Relaxed surfaces of NbRhTa2 (Fm-3m)

Miller indices refer to the conventional cell with roughly a = 6.4 Å. A slab's termination, or an adsorbate's site, needn't be the most stable one. Unless it was free, the lattice is the bulk crystal's, which may come from another functional.

A (110) slab (7 Nb, 7 Rh and 14 Ta atoms), relaxed in r2SCAN:
28
Lattice="4.5478 0 0 0 6.4316 0 0 0 28.5434" pbc="T T F"
Nb 0 0 7.415
Ta 2.274 1.617 7.548
Ta 2.274 4.815 7.548
Rh 0 3.216 7.582
Rh 2.274 0 9.706
Ta 0 1.599 9.707
Nb 2.274 3.216 9.734
Ta 0 4.832 9.707
Nb 0 0 11.994
Ta 2.274 1.609 12.013
Rh 0 3.216 11.996
Ta 2.274 4.823 12.013
Rh 2.274 0 14.272
Ta 0 1.606 14.272
Nb 2.274 3.216 14.272
Ta 0 4.826 14.272
Nb 0 0 16.55
Ta 2.274 1.609 16.531
Rh 0 3.216 16.548
Ta 2.274 4.823 16.531
Rh 2.274 0 18.837
Ta 0 1.599 18.836
Nb 2.274 3.216 18.81
Ta 0 4.832 18.836
Ta 2.274 1.617 20.995
Rh 0 3.216 20.961
Ta 2.274 4.815 20.995
Nb 0 0 21.128

A (331) slab (14 Nb, 14 Rh and 28 Ta atoms), relaxed in r2SCAN:
56
Lattice="4.5478 0 0 0 19.8235 0 0 0 25.2285" pbc="T T F"
Rh 0 2.943 7.719
Ta 2.274 1.527 7.944
Ta 0 11.311 8.066
Nb 2.274 9.824 8.221
Nb 0 19.743 8.172
Ta 0 8.276 8.696
Ta 2.274 18.245 8.681
Rh 2.274 6.778 9.072
Rh 0 16.697 9.065
Ta 0 5.218 9.254
Ta 2.274 15.192 9.342
Nb 2.274 3.678 9.615
Nb 0 13.58 9.586
Ta 2.274 12.06 9.949
Ta 0 2.086 10.066
Rh 2.274 0.536 10.355
Rh 0 10.426 10.412
Ta 2.274 8.902 10.787
Ta 0 18.786 10.769
Nb 0 7.307 11.171
Nb 2.274 17.229 11.168
Ta 2.274 5.737 11.473
Ta 0 15.653 11.485
Rh 0 4.204 11.815
Rh 2.274 14.119 11.819
Ta 2.274 2.621 12.232
Ta 0 12.527 12.155
Nb 0 1.043 12.614
Nb 2.274 10.955 12.614
Ta 2.274 19.289 12.996
Ta 0 9.383 13.073
Rh 2.274 7.791 13.41
Rh 0 17.706 13.414
Ta 0 6.257 13.743
Ta 2.274 16.173 13.756
Nb 2.274 4.681 14.061
Nb 0 14.603 14.058
Ta 2.274 13.008 14.441
Ta 0 3.124 14.459
Rh 0 11.484 14.817
Rh 2.274 1.55 14.873
Ta 0 0.001 15.163
Ta 2.274 9.85 15.279
Nb 0 8.33 15.643
Nb 2.274 18.232 15.614
Ta 2.274 6.718 15.886
Ta 0 16.692 15.975
Rh 0 5.214 16.163
Rh 2.274 15.132 16.157
Ta 2.274 3.665 16.548
Ta 0 13.634 16.532
Nb 2.274 12.086 17.008
Nb 0 2.167 17.057
Ta 0 10.6 17.163
Ta 2.274 0.559 17.285
Rh 0 18.967 17.509

A (111) slab (4 Nb, 4 Rh and 8 Ta atoms), relaxed in r2SCAN with the first 6 atoms held:
16
Lattice="4.5478 0 0 -2.2739 3.9385 0 0 0 28.8248" pbc="T T F"
Ta 0 0 12.092
Nb 0 2.626 13.02
Ta 2.274 1.313 13.948
Rh 0 0 14.877
Ta 0 2.626 15.805
Nb 2.274 1.313 16.733
Rh 0 2.626 7.781
Ta 2.274 1.313 8.349
Nb 0 0 9.233
Ta 0 2.626 10.261
Rh 2.274 1.313 11.063
Ta 0 0 17.694
Rh 0 2.626 18.595
Ta 2.274 1.313 19.585
Nb 0 0 20.45
Ta 0 2.626 21.118

A (211) slab (8 Nb, 8 Rh and 16 Ta atoms), relaxed in r2SCAN:
32
Lattice="4.5478 0 0 0 11.1398 0 0 0 24.0899" pbc="T T F"
Nb 0 0.088 7.462
Ta 0 8.485 7.627
Ta 0 2.792 7.7
Rh 0 5.542 7.718
Ta 2.274 4.64 8.725
Nb 2.274 7.476 8.711
Rh 2.274 1.906 8.751
Ta 2.274 10.244 8.772
Ta 0 0.855 10.069
Nb 0 3.668 10.105
Ta 0 6.527 10.062
Rh 0 9.271 10.059
Rh 2.274 5.543 11.302
Ta 2.274 2.731 11.357
Ta 2.274 8.356 11.357
Nb 2.274 11.125 11.399
Ta 0 4.695 12.733
Nb 0 7.441 12.691
Ta 0 10.21 12.733
Rh 0 1.884 12.788
Ta 2.274 0.899 14.027
Nb 2.274 3.759 13.985
Ta 2.274 6.572 14.021
Rh 2.274 9.295 14.031
Rh 0 5.52 15.339
Ta 0 8.322 15.318
Ta 0 2.787 15.365
Nb 0 11.09 15.379
Rh 2.274 1.885 16.372
Ta 2.274 4.634 16.39
Ta 2.274 10.081 16.463
Nb 2.274 7.338 16.628
